Relaxed structures: amorphous Si67Al25Ti8 oxide

A learned potential made each cell by melting and quenching, and DFT then relaxed it at 0 K.

A cell of the glass, with its volume free (Al8O64Si23Ti3), relaxed in r2SCAN+rVV10:
98
Lattice="11.0166 0 0 0 11.0166 0 0 0 11.0166" pbc="T T T"
O 10.24 0.336 0.105
O 2.905 9.681 0.13
O 7.672 7.715 0.187
Ti 4.976 5.95 0.522
O 5.279 2.144 0.761
O 10.301 8.715 0.938
Si 4.332 9.556 0.854
O 10.682 6.365 1.185
Si 10.395 10.338 1.318
Si 2.444 4.094 1.387
Al 10.521 4.531 1.385
O 3.508 5.372 1.394
Si 7.342 7.532 1.738
O 4.256 8.083 1.718
O 6.237 6.332 1.828
O 4.439 10.821 1.837
O 6.923 0.638 1.88
Si 5.375 1.114 1.979
O 3.02 2.774 2.121
O 1.077 4.431 2.135
O 0.793 10.576 2.085
O 6.952 9.003 2.328
O 9.209 10.448 2.385
O 9.22 4.433 2.525
Al 10.354 7.361 2.628
Si 7.616 10.442 2.646
O 8.591 7.119 2.746
Si 3.831 8.003 3.325
O 0.627 8.283 3.34
Si 1.372 9.743 3.33
O 4.935 1.74 3.413
O 2.92 9.338 3.373
Si 3.507 2.514 3.652
Al 8.882 5.561 3.77
O 2.859 6.774 3.976
O 10.53 6.287 4.133
O 5.18 7.982 4.247
O 7.411 10.77 4.186
O 3.773 3.919 4.353
O 2.379 1.698 4.498
Al 1.074 6.894 4.783
O 1.079 10.458 4.756
Al 3.399 5.381 5.059
O 7.715 5.744 5.097
Ti 6.035 7.121 5.651
Si 7.356 10.37 5.701
O 4.863 5.908 5.858
O 7.569 8.75 5.937
O 3.355 9.741 5.929
O 1.839 5.475 5.96
O 1.233 8.145 5.969
Ti 1.503 1.326 6.09
Si 1.74 9.633 6.077
O 5.856 10.566 6.211
O 10.733 1.789 6.348
O 8.638 11 6.419
Al 7.917 5.306 6.836
Si 4.596 9.869 6.947
O 2.86 1.984 7.135
O 1.343 10.789 7.12
Si 9.456 1.176 7.164
O 5.009 8.274 7.222
O 5.584 1.982 7.26
O 8.325 2.294 7.403
O 7.148 6.829 7.35
O 6.747 4.27 7.472
O 9.489 5.388 7.54
O 9.558 8.018 7.479
Si 7.965 8.245 7.476
Si 1.803 5.458 7.671
Si 6.859 2.757 7.917
Si 4.185 1.548 7.978
O 0.751 6.627 8.024
O 3.286 5.848 8.126
O 4.229 10.926 8.129
Si 10.183 6.678 8.184
O 1.24 4.125 8.422
Al 4.103 7.323 8.497
O 9.917 0.52 8.559
O 2.912 8.572 8.722
O 7.346 9.042 8.698
O 4.166 2.282 9.424
O 6.752 2.551 9.536
O 0.902 1.824 9.647
O 0.868 10.118 9.624
Si 0.024 0.479 9.696
O 9.896 6.95 9.771
Si 0.971 3.439 9.902
O 5.16 7.137 9.944
Si 2.033 9.057 9.953
Al 6.521 8.408 10.094
Si 5.379 2.844 10.357
O 1.3 7.728 10.59
O 10.696 3.946 10.74
O 5.349 4.452 10.666
O 2.27 3.777 10.82
O 5.554 9.597 10.861
Si 10.797 7.438 10.988

A cell of the glass, with its volume free (Al10O67Si24Ti2), relaxed in r2SCAN+rVV10:
103
Lattice="11.5618 0 0 0 11.5618 0 0 0 11.5618" pbc="T T T"
O 2.01 5.793 0.04
O 5.163 2.054 0.395
Al 8.406 3.841 0.355
Si 0.178 8.411 0.499
Al 7.009 9.836 0.533
Si 3.456 5.332 0.6
Si 9.919 10.942 0.783
O 10.783 9.601 0.973
O 6.081 11.24 1.047
Al 1.655 2.971 1.108
O 3.214 3.894 1.426
Al 5.761 7.162 1.383
O 4.236 6.375 1.531
O 8.868 4.846 1.633
O 2.539 1.502 1.725
O 0.376 7.407 1.747
O 6.124 8.863 1.657
Al 4.198 2.407 1.75
O 0.405 3.666 2.016
O 9.348 11.555 2.117
O 6.85 6.403 2.566
Al 5.556 10.477 2.693
O 3.974 11.161 2.653
Si 2.528 0.217 2.818
Si 8.387 5.879 2.76
O 1.365 10.618 2.81
O 9.546 6.982 2.972
Si 11.174 7.131 3.135
O 5.152 2.36 3.18
O 6.772 0.156 3.531
O 7.833 2.511 3.467
Si 0.161 4.126 3.527
Al 8.658 11.165 3.644
O 0.163 5.738 3.745
O 8.142 9.553 3.844
Si 6.434 1.73 3.894
O 10.27 3.556 3.955
O 11.554 8.446 3.998
O 5.317 9.308 4.082
Si 1.148 9.585 4.098
O 2.34 1.022 4.192
O 8.081 5.022 4.161
O 2.591 8.84 4.254
Si 8.748 3.514 4.381
O 1.309 3.487 4.472
O 4.519 6.915 4.565
O 9.837 0.175 4.776
Ti 6.113 6.043 4.82
Si 4.062 8.482 4.812
Al 6.966 9.071 4.958
Si 1.698 2.095 5.201
O 7.077 7.342 5.326
O 0.655 10.489 5.339
O 6.324 1.887 5.507
Si 11.113 0.061 5.736
O 0.356 1.471 5.845
O 8.607 3.135 5.925
O 2.879 2.374 6.244
O 5.856 4.939 6.257
O 4.089 8.894 6.364
O 6.546 9.847 6.417
Si 7.478 2.189 6.618
O 8.166 0.825 7.049
O 10.591 11.27 7.24
Si 5.337 9.352 7.339
Si 5.761 4.235 7.725
Si 3.1 2.547 7.822
O 6.859 3.037 7.833
Si 9.147 11.436 7.893
O 4.338 3.552 8.028
O 5.646 8.084 8.278
O 4.859 10.613 8.262
O 1.788 3.267 8.396
O 8.408 10.123 8.412
O 3.264 1.109 8.528
O 6.074 5.295 8.919
Si 3.696 11.259 9.175
O 1.864 7.534 9.318
O 2.473 10.187 9.297
O 9.187 0.606 9.403
O 11.131 2.227 9.373
Si 0.76 3.299 9.62
O 0.157 4.817 9.611
Al 7.753 10.792 9.875
Al 5.567 8.193 9.974
Si 2.506 8.801 10.158
O 6.737 0.602 10.272
Ti 0.882 6.336 10.265
Si 10.107 1.525 10.385
Si 5.91 5.277 10.519
O 6.65 9.453 10.457
O 3.991 8.427 10.621
O 4.215 11.52 10.69
O 4.384 4.914 10.892
O 11.13 7.411 10.916
O 1.45 2.895 11
O 6.144 6.838 11.119
O 9.292 2.611 11.233
O 6.965 4.337 11.233
Si 5.547 0.637 11.332
O 10.738 0.455 11.441
O 1.575 8.99 11.495
O 8.587 10.418 11.508

A cell of the glass, with its volume free (Al8O64Si23Ti3), relaxed in r2SCAN+rVV10:
98
Lattice="11.5795 0 0 0 11.5795 0 0 0 11.5795" pbc="T T T"
O 4.237 6.97 0.207
O 9.863 10.462 0.162
Al 1.581 3.602 0.295
O 1.777 7.467 0.636
O 2.374 2.145 0.685
O 11.555 3.842 0.672
Si 2.868 6.254 0.67
O 6.658 6.443 0.66
Si 10.421 4.933 0.969
Si 6.254 9.722 1.115
O 4.968 10.734 1.196
O 7.575 10.601 1.275
O 2.441 10.003 1.432
O 9.098 4.142 1.473
Si 9.108 10.081 1.529
O 9.038 8.453 1.811
Si 1.67 8.607 1.782
O 4.513 2.572 2.069
O 10.826 5.995 2.148
Si 2.978 2.076 2.172
O 0.138 8.789 2.185
Si 3.694 10.696 2.167
O 7.263 2.515 2.326
O 3.005 5.752 2.25
O 6.214 8.639 2.348
Ti 6.312 6.335 2.493
Si 8.761 3.107 2.679
Ti 10.404 7.652 2.699
O 3.19 0.541 2.808
O 5.808 4.642 2.766
O 9.829 10.74 2.764
O 9.86 1.98 2.91
Si 5.827 3.012 2.881
O 2.493 8.128 3.086
O 1.918 2.748 3.175
Si 3.184 6.74 3.541
O 4.818 7.084 3.591
O 4.274 10.168 3.626
Al 10.087 0.505 3.763
O 7.54 6.265 3.827
Al 5.356 8.774 3.857
O 8.662 3.934 4.082
O 0.247 0.516 4.435
O 5.669 2.353 4.374
O 10.39 7.532 4.512
Al 1.288 2.051 4.627
Si 7.916 5.073 4.941
Al 3.635 11.524 4.898
O 2.739 6.49 5.015
O 9.028 0.204 5.1
O 2.244 10.57 5.198
O 6.133 9.042 5.336
O 2.943 1.61 5.394
O 11.391 9.638 5.53
Si 0.751 10.924 5.548
O 6.684 4.296 5.715
O 0.449 2.825 5.891
Si 6.199 2.753 5.874
O 3.558 4.244 5.88
Si 10.842 8.182 5.908
O 8.787 5.714 6.105
O 4.913 11.299 6.055
O 7.383 1.785 6.405
Si 8.307 0.486 6.464
Si 3.47 2.793 6.509
Al 3.534 5.899 6.453
Si 5.797 10.07 6.516
O 0.171 7.235 6.831
O 9.491 8.431 6.847
O 5 2.445 6.929
O 7.373 10.661 6.941
O 0.593 0.033 7.004
O 5.038 6.64 6.997
Si 0.779 3.172 7.429
Al 8.777 6.788 7.393
O 0.375 4.706 7.64
O 9.364 0.497 7.68
O 2.367 2.794 7.703
O 2.485 6.278 7.77
O 7.341 7.797 7.755
O 5.311 9.216 7.829
Al 8.294 9.345 7.817
Si 0.913 6.213 7.902
Si 5.709 7.612 8.05
Ti 11.069 0.546 8.309
O 11.555 2.276 8.549
O 9.463 6.469 8.888
O 0.458 6.554 9.418
O 8.75 9.8 9.37
O 5.663 7.054 9.584
O 11.165 10.839 9.572
Si 10.549 6.783 10.014
Si 10.08 9.839 10.282
O 10.585 8.326 10.503
O 10.159 5.82 11.24
Si 5.712 7.285 11.189
O 6.111 8.86 11.339
O 2.481 4.961 11.402

A cell of the glass, with its volume free (Al8O64Si23Ti3), relaxed in r2SCAN+rVV10:
98
Lattice="11.0004 0 0 0 11.0004 0 0 0 11.0004" pbc="T T T"
Si 9.792 9.176 0.003
O 2.678 5.411 0.143
O 7.896 1.362 0.183
Si 4.074 4.597 0.533
Al 1.924 2.592 0.555
Ti 0.932 5.66 0.574
Al 1.746 8.763 0.708
O 3.562 3.11 0.792
O 1.501 1.1 1.228
O 7.27 5.98 1.233
O 0.664 3.791 1.291
O 1.242 7.232 1.455
Si 7.723 2.06 1.629
O 6.68 3.311 1.625
O 9.816 9.572 1.561
O 4.821 5.146 1.9
O 9.209 2.71 1.983
O 9.857 5.368 2.045
Si 6.39 4.825 2.123
O 1.716 9.67 2.119
Si 10.306 3.827 2.222
Si 1.585 0.219 2.551
O 7.242 0.914 2.613
Al 8.405 6.194 2.666
O 8.519 7.862 2.928
Si 9.697 8.946 3.104
Al 1.491 7.51 3.239
O 2.947 0.53 3.393
O 0.342 0.485 3.514
O 7.226 5.142 3.469
O 1.329 5.767 3.513
O 3.131 7.858 3.66
O 0.025 8.315 3.731
O 10.705 3.662 3.867
Al 7.793 0.293 4.085
O 9.187 10.153 4.114
O 5.757 7.704 4.451
O 8.896 1.565 4.643
Si 0.888 4.762 4.631
Si 4.208 8.236 4.766
Si 3.261 0.132 4.91
Al 10.419 0.406 4.951
O 2.086 3.779 5.035
O 4.262 9.867 4.975
Si 9.755 2.833 5.151
O 6.766 10.806 5.327
O 8.438 6.696 5.454
O 3.659 1.525 5.625
Si 6.84 7.205 5.601
O 8.836 4.016 5.693
O 10.917 5.471 5.719
O 1.898 10.668 5.711
O 10.916 2.015 5.844
O 4.582 3.852 5.896
Si 3.189 3.034 5.975
Si 9.326 5.506 6.217
O 6.205 5.883 6.208
O 3.682 7.597 6.174
O 6.771 8.451 6.643
O 10.508 10.59 6.637
Si 6.62 10.069 6.72
Si 5.277 4.841 6.945
Si 1.105 10.651 7.095
O 2.548 3.083 7.449
O 5.323 10.646 7.499
Si 3.556 7.081 7.695
O 7.912 10.409 7.681
O 9.238 5.504 7.791
O 4.156 5.592 7.808
O 6.227 4.121 8.03
O 1.486 9.394 7.997
O 1.146 0.914 8.089
O 2.025 6.838 8.182
Ti 9.407 0.034 8.281
O 10.14 7.895 8.349
Si 2.241 2.015 8.616
O 4.441 8.069 8.617
O 8.861 1.688 8.688
Si 5.029 0.422 8.897
O 3.626 1.203 8.867
Ti 0.804 7.976 8.862
O 6.228 1.474 9.174
Al 9.329 6.521 9.195
Si 6.599 4.679 9.492
O 7.457 6.11 9.562
Si 7.643 2.004 9.731
O 1.603 2.721 9.877
O 9.479 10.356 9.95
O 7.658 3.596 10.028
O 4.956 10.291 10.039
Si 4.544 8.721 10.102
O 10.884 6.093 10.182
O 5.254 4.811 10.399
O 0.364 8.834 10.6
O 8.803 7.876 10.702
O 3.055 8.563 10.679
Al 7.164 7.185 10.963
O 5.698 8.009 10.956

A cell of the glass, with its volume free (Al10O67Si23Ti3), relaxed in r2SCAN+rVV10:
103
Lattice="11.1783 0 0 0 11.1783 0 0 0 11.1783" pbc="T T T"
O 0.344 2.229 0.039
Si 2.554 5.793 0.093
O 6.351 11.062 0.079
Si 0.54 9.39 0.387
Al 4.588 11.101 0.497
Si 10.449 1.078 0.65
O 0.165 10.909 0.704
O 2.165 4.448 0.839
O 7.734 8.612 0.759
O 4.672 9.256 0.823
O 10.471 8.436 0.867
Al 9.2 5.255 1.126
O 3.364 6.809 1.093
O 1.957 9.1 1.144
O 7.241 2.352 1.416
Al 0.81 3.499 1.407
O 10.686 4.597 1.377
Si 3.364 8.371 1.476
Si 9.057 8.463 1.645
O 4.145 0.738 1.92
O 10.067 1.716 2.061
O 8.951 6.87 2.286
O 8.147 4.621 2.545
Si 7.107 3.279 2.693
O 9.145 9.571 2.802
O 5.653 3.895 3.025
O 1.121 2.74 3.059
O 3.491 8.401 3.095
Si 4.368 0.313 3.441
O 5.609 10.408 3.499
Al 10.812 1.708 3.601
Si 8.607 5.871 3.583
O 0.333 0.227 4.047
O 3.099 10.759 4.093
O 7.36 2.744 4.259
O 9.974 5.473 4.254
O 1.182 8.974 4.329
Si 2.773 9.183 4.317
Si 8.981 10.163 4.309
O 8.941 0.594 4.364
O 4.733 1.566 4.394
Al 1.937 3.121 4.618
O 7.518 6.251 4.653
O 5.597 7.941 4.656
Si 6.053 9.482 4.732
Ti 5.374 3.184 4.752
O 3.519 3.963 4.767
O 10.047 2.846 4.85
O 7.642 9.47 4.867
Si 0.401 10.198 5.076
O 0.989 4.44 5.195
Si 10.605 4.385 5.282
O 10.093 9.599 5.327
Al 8.469 1.917 5.43
O 5.257 5.511 5.591
Si 6.269 6.781 5.56
O 2.706 6.453 5.703
O 1.814 1.906 5.819
O 3.24 8.881 5.839
Si 3.656 5.184 5.863
O 5.542 10.108 6.141
O 5.852 3.094 6.527
O 1.08 10.633 6.472
O 7.386 0.836 6.561
O 10.044 4.782 6.736
Si 2.953 7.635 6.825
Si 1.635 0.878 7.039
O 6.813 7.374 6.958
O 8.54 2.733 7.083
Si 6.587 10.752 7.159
O 3.431 4.529 7.305
O 4.278 7.211 7.624
O 3.136 0.614 7.664
Ti 6.759 2.255 7.913
Si 9.303 3.95 7.899
O 1.714 7.755 7.883
O 7.586 9.702 7.87
O 0.653 1.348 8.223
O 5.703 0.402 8.266
Si 7.189 8.194 8.32
O 7.993 4.736 8.427
Si 4.197 0.917 8.802
O 4.672 2.494 8.907
Ti 3.546 3.986 8.98
O 10.26 3.521 9.077
O 8.289 7.294 9.075
Al 4.65 7.08 9.338
Al 0.465 2.56 9.429
O 2.005 3.394 9.388
O 6.033 5.983 9.501
Si 1.814 7.915 9.511
O 6.023 8.525 9.515
O 7.212 2.185 9.621
Si 7.621 5.845 9.553
O 3.36 8.17 9.906
O 0.81 9.101 9.992
O 3.685 5.517 10.069
O 3.795 0.331 10.219
O 1.385 6.59 10.427
O 9.126 0.814 10.979
O 8.224 5.467 10.973
Al 6.356 9.259 11.147
Al 7.486 1.34 11.158

A cell of the glass, with its volume free (Al8O66Si24Ti3), relaxed in r2SCAN+rVV10:
101
Lattice="11.2604 0 0 0 11.2604 0 0 0 11.2604" pbc="T T T"
O 1.783 4.078 0.037
O 10.28 11.202 0.347
O 11.135 2.435 0.434
Si 0.269 3.98 0.645
O 1.781 10.64 0.646
O 8.225 7.89 0.691
Al 0.169 9.931 0.708
O 7.412 4.325 0.798
O 6.315 9.689 0.932
Si 2.792 0.551 1.088
Si 4.71 9.484 1.076
Si 10.162 1.317 1.172
O 8.735 2.053 1.346
O 4.013 5.362 1.446
O 4.167 11.013 1.363
Si 7.55 8.998 1.659
Si 8.03 3.406 1.983
O 11.228 8.902 2.012
O 0.427 4.445 2.144
O 4.314 8.341 2.138
O 2.22 1.435 2.307
O 8.578 10.109 2.363
O 10.866 1.062 2.63
O 9.196 4.206 2.833
Ti 4.155 6.573 2.786
O 6.903 2.932 3.042
O 7.165 8.385 3.13
Si 10.594 4.918 3.256
O 10.488 6.495 3.293
Si 1.021 1.061 3.399
Al 11.023 8.088 3.461
O 2.662 6.492 3.731
Si 8.16 9.506 3.845
O 5.521 6.146 3.923
O 1.377 10.836 3.942
O 9.487 8.646 4.478
O 0.047 4.458 4.619
O 0.926 2.027 4.659
Ti 6.284 2.841 4.772
O 1.008 8.4 4.788
O 4.466 2.574 4.939
O 7.995 6.554 4.931
O 7.532 10.357 4.973
Si 6.498 5.98 5.199
Al 2.232 7.046 5.321
Si 1.212 9.983 5.312
Si 0.788 3.385 5.547
O 6.638 4.421 5.583
Si 9 7.528 5.67
O 6.999 1.617 5.785
O 2.313 3.594 6.079
O 11.201 10.495 6.142
O 10.248 6.736 6.217
O 3.608 7.529 6.209
O 2.547 9.946 6.191
Si 3.569 2.582 6.28
Al 6.753 11.228 6.268
O 1.407 6.062 6.505
O 6.059 6.813 6.515
O 5.092 10.786 6.46
O 2.976 1.13 6.695
O 11.03 3.309 6.787
O 8.413 8.364 6.904
Si 3.603 10.907 6.967
Si 0.155 6.558 7.307
Si 4.635 6.961 7.267
O 4.504 2.953 7.574
O 7.591 10.747 7.736
Al 10.831 11.137 7.683
O 4.245 5.486 7.84
O 10.018 1.302 8.037
O 0.492 8.009 8.017
Si 8.285 9.406 8.116
Si 10.707 2.718 8.255
Si 4.729 4.163 8.611
O 10.816 5.731 8.559
O 4.826 7.902 8.578
O 9.927 9.772 8.555
O 3.48 10.564 8.594
O 0.997 11.244 8.722
O 0.866 2.764 9.046
O 9.557 3.605 9.053
Si 10.992 8.661 9.255
O 6.126 4.27 9.371
O 7.731 8.583 9.404
Si 9.851 5.057 9.65
Ti 2.186 10.702 9.813
O 3.644 3.87 9.861
O 8.393 5.923 9.988
Al 2.21 2.81 10.077
Si 4.59 7.526 10.138
O 10.059 7.737 10.164
O 3.272 6.611 10.335
O 0.756 9.284 10.316
Si 8.466 7.566 10.407
Al 6.774 5.165 10.695
O 5.914 6.73 10.739
O 2.773 1.278 10.821
O 4.228 8.982 10.855
O 10.554 4.985 11.095
Al 3.236 5.13 11.189
